Relaxed structures: P-6m2 MoC(10-11) on R-3m CaGa2As2(10-14)

7 cells of MoC(10-11) on 2 of CaGa2As2(10-14), with [11-2-3] along [1-210]; the film is strained by +1.2% and −3.2% in the plane and +1.1% along its normal. The learned potential PET-MAD placed the film on the substrate, for up to three pairs of terminations. DFT then relaxed up to 6 Å on each side of the interface, with the rest of the substrate held and the rest of the film rigid, and the same atoms of each slab alone.

The interface (32 As, 49 C, 16 Ca, 32 Ga and 49 Mo atoms), relaxed in r2SCAN+rVV10:
178
Lattice="3.9761 0 0 0 18.9646 0 0 0 50.4" pbc="T T F"
Ga 1.987 3.596 7.622
As 3.975 5.048 7.605
Ga 1.987 13.078 7.622
As 3.975 14.53 7.605
As 3.974 9.4 7.723
As 3.974 18.883 7.723
Ca 1.985 7.285 7.763
Ca 1.985 16.767 7.763
Ga 1.987 1.243 8.289
Ga 1.987 10.726 8.289
Ga 0.003 5.274 10.18
Ga 0.003 14.756 10.18
As 1.99 6.713 10.676
Ca 0 8.961 10.715
As 1.99 16.195 10.676
Ca 0 18.443 10.715
As 1.99 1.693 10.826
As 1.99 11.176 10.826
Ga 0.001 3.135 11.337
Ga 0.001 12.618 11.337
Ga 1.988 6.947 13.168
Ga 1.988 16.43 13.168
As 0 8.395 13.679
As 0 17.877 13.679
Ca 1.988 1.146 13.755
As 0 3.379 13.831
Ca 1.988 10.628 13.755
As 0 12.862 13.831
Ga 1.988 4.827 14.342
Ga 1.988 14.309 14.342
Ga 0 8.614 16.181
Ga 0 18.097 16.181
As 1.988 0.58 16.692
As 1.988 10.062 16.692
Ca 0 2.813 16.768
As 1.988 5.047 16.844
Ca 0 12.296 16.768
As 1.988 14.529 16.844
Ga 0 6.494 17.355
Ga 0 15.977 17.355
Ga 1.988 0.799 19.194
Ga 1.988 10.282 19.194
As 0 2.247 19.705
As 0 11.729 19.705
Ca 1.988 4.481 19.781
Ca 1.988 13.963 19.781
As 0 6.714 19.857
As 0 16.196 19.857
Ga 1.988 8.162 20.367
Ga 1.988 17.644 20.367
Ga 0 2.467 22.207
Ga 0 11.949 22.207
As 1.988 3.914 22.718
As 1.988 13.397 22.718
Ca 0 6.148 22.794
Ca 0 15.63 22.794
As 1.988 8.381 22.869
As 1.988 17.863 22.869
Ga 0 0.346 23.38
Ga 0 9.829 23.38
Ga 1.988 4.171 25.238
Ga 1.968 13.699 25.234
As 0.014 5.643 25.715
Ca 2.015 7.831 25.835
As 3.971 9.997 25.825
As 3.857 0.596 25.859
As 3.95 15.053 25.92
Ca 1.94 17.269 25.881
Ga 1.964 11.455 26.124
Ga 1.819 2.034 26.377
Ga 0.116 6.087 28.184
As 2.025 11.773 28.536
Ga 3.963 15.464 28.714
Ca 3.853 0.199 28.775
Ca 0.095 9.666 28.818
As 1.705 2.386 28.921
As 1.954 17.054 28.862
As 2.153 7.416 28.984
Ga 0.018 12.943 29.223
Ga 3.514 3.974 29.295
Mo 1.924 0.703 31.317
Mo 3.561 6.008 31.297
Mo 2.412 8.758 31.332
Mo 1.337 11.482 31.314
Mo 3.038 16.834 31.314
Mo 0.821 3.291 31.408
Mo 0.178 14.242 31.376
C 3.911 18.836 31.538
C 1.591 5.236 31.645
C 0.432 7.977 31.625
C 3.341 10.67 31.562
C 2.189 13.426 31.642
C 2.835 2.555 31.726
C 1.075 16.111 31.713
Mo 1.508 6.804 33.143
Mo 3.821 1.371 33.191
Mo 2.682 4.101 33.191
Mo 0.376 9.515 33.161
Mo 3.232 12.221 33.152
Mo 2.093 14.947 33.193
Mo 0.962 17.663 33.154
C 1.862 0.614 33.485
C 0.723 3.33 33.538
C 3.538 6.046 33.458
C 2.395 8.745 33.478
C 1.274 11.458 33.477
C 0.142 14.161 33.522
C 2.986 16.897 33.489
Mo 1.745 2.147 35.077
Mo 0.601 4.867 35.075
Mo 3.428 7.572 35.055
Mo 2.298 10.282 35.06
Mo 1.163 12.987 35.066
Mo 0.031 15.7 35.079
Mo 2.875 18.402 35.066
C 3.751 1.373 35.386
C 2.61 4.09 35.386
C 1.461 6.804 35.365
C 0.328 9.504 35.371
C 3.172 12.212 35.378
C 2.038 14.926 35.391
C 0.905 17.636 35.375
Mo 0.801 0.204 36.949
Mo 3.641 2.913 36.949
Mo 2.505 5.622 36.949
Mo 1.369 8.332 36.949
Mo 0.233 11.041 36.949
Mo 3.073 13.75 36.949
Mo 1.937 16.459 36.949
C 1.677 2.14 37.271
C 0.541 4.849 37.271
C 3.381 7.558 37.271
C 2.245 10.267 37.271
C 1.109 12.976 37.271
C 3.949 15.686 37.271
C 2.813 18.395 37.271
Mo 2.692 0.954 38.838
Mo 1.556 3.663 38.838
Mo 0.42 6.372 38.838
Mo 3.26 9.081 38.838
Mo 2.124 11.791 38.838
Mo 0.988 14.5 38.838
Mo 3.828 17.209 38.838
C 0.72 0.174 39.15
C 3.56 2.884 39.15
C 2.424 5.593 39.15
C 1.288 8.302 39.15
C 0.152 11.011 39.15
C 2.992 13.72 39.15
C 1.856 16.43 39.15
Mo 0.613 1.706 40.742
Mo 3.453 4.416 40.742
Mo 2.317 7.125 40.742
Mo 1.181 9.834 40.742
Mo 0.045 12.543 40.742
Mo 2.885 15.252 40.742
Mo 1.749 17.962 40.742
C 2.633 0.931 41.028
C 1.497 3.641 41.028
C 0.361 6.35 41.028
C 3.201 9.059 41.028
C 2.065 11.768 41.028
C 0.929 14.477 41.028
C 3.77 17.187 41.028
Mo 2.563 2.473 42.616
Mo 1.427 5.182 42.616
Mo 0.291 7.892 42.616
Mo 3.131 10.601 42.616
Mo 1.995 13.31 42.616
Mo 0.859 16.019 42.616
Mo 3.699 18.729 42.616
C 0.526 1.679 42.855
C 3.366 4.388 42.855
C 2.23 7.098 42.855
C 1.094 9.807 42.855
C 3.934 12.516 42.855
C 2.798 15.225 42.855
C 1.662 17.934 42.855

The strained slab of P-6m2 MoC(10-11) alone (49 C and 49 Mo atoms), relaxed in r2SCAN+rVV10:
98
Lattice="3.9761 0 0 0 18.9646 0 0 0 25.6" pbc="T T F"
Mo 1.822 0.618 7.059
Mo 0.686 3.327 7.059
Mo 3.526 6.036 7.059
Mo 2.39 8.745 7.059
Mo 1.254 11.455 7.059
Mo 0.118 14.164 7.059
Mo 2.958 16.873 7.059
C 2.676 2.553 7.287
C 1.54 5.262 7.287
C 0.404 7.971 7.287
C 3.244 10.68 7.287
C 2.108 13.389 7.287
C 0.972 16.099 7.287
C 3.812 18.808 7.287
Mo 3.723 1.378 8.869
Mo 2.587 4.087 8.869
Mo 1.451 6.796 8.869
Mo 0.315 9.505 8.869
Mo 3.155 12.215 8.869
Mo 2.019 14.924 8.869
Mo 0.883 17.633 8.869
C 1.762 0.607 9.158
C 0.626 3.316 9.158
C 3.466 6.025 9.158
C 2.33 8.734 9.158
C 1.194 11.443 9.158
C 0.058 14.153 9.158
C 2.898 16.862 9.158
Mo 1.665 2.14 10.75
Mo 0.529 4.85 10.75
Mo 3.369 7.559 10.75
Mo 2.233 10.268 10.75
Mo 1.097 12.977 10.75
Mo 3.937 15.687 10.75
Mo 2.801 18.396 10.75
C 3.671 1.364 11.066
C 2.535 4.074 11.066
C 1.399 6.783 11.066
C 0.263 9.492 11.066
C 3.103 12.201 11.066
C 1.967 14.911 11.066
C 0.831 17.62 11.066
Mo 0.734 0.191 12.632
Mo 3.574 2.9 12.632
Mo 2.438 5.609 12.632
Mo 1.302 8.319 12.632
Mo 0.166 11.028 12.632
Mo 3.006 13.737 12.632
Mo 1.87 16.446 12.632
C 1.609 2.127 12.954
C 0.473 4.836 12.954
C 3.313 7.545 12.954
C 2.177 10.254 12.954
C 1.041 12.963 12.954
C 3.881 15.673 12.954
C 2.745 18.382 12.954
Mo 2.625 0.941 14.521
Mo 1.489 3.65 14.521
Mo 0.353 6.359 14.521
Mo 3.193 9.068 14.521
Mo 2.057 11.778 14.521
Mo 0.921 14.487 14.521
Mo 3.761 17.196 14.521
C 0.653 0.161 14.833
C 3.493 2.87 14.833
C 2.357 5.58 14.833
C 1.221 8.289 14.833
C 0.085 10.998 14.833
C 2.925 13.707 14.833
C 1.789 16.417 14.833
Mo 0.545 1.693 16.426
Mo 3.386 4.403 16.426
Mo 2.25 7.112 16.426
Mo 1.113 9.821 16.426
Mo 3.954 12.53 16.426
Mo 2.818 15.239 16.426
Mo 1.682 17.949 16.426
C 2.566 0.918 16.711
C 1.43 3.628 16.711
C 0.294 6.337 16.711
C 3.134 9.046 16.711
C 1.998 11.755 16.711
C 0.862 14.464 16.711
C 3.702 17.174 16.711
Mo 2.495 2.46 18.299
Mo 1.359 5.169 18.299
Mo 0.223 7.879 18.299
Mo 3.063 10.588 18.299
Mo 1.927 13.297 18.299
Mo 0.791 16.006 18.299
Mo 3.632 18.716 18.299
C 0.459 1.666 18.538
C 3.299 4.375 18.538
C 2.163 7.085 18.538
C 1.027 9.794 18.538
C 3.867 12.503 18.538
C 2.731 15.212 18.538
C 1.595 17.922 18.538
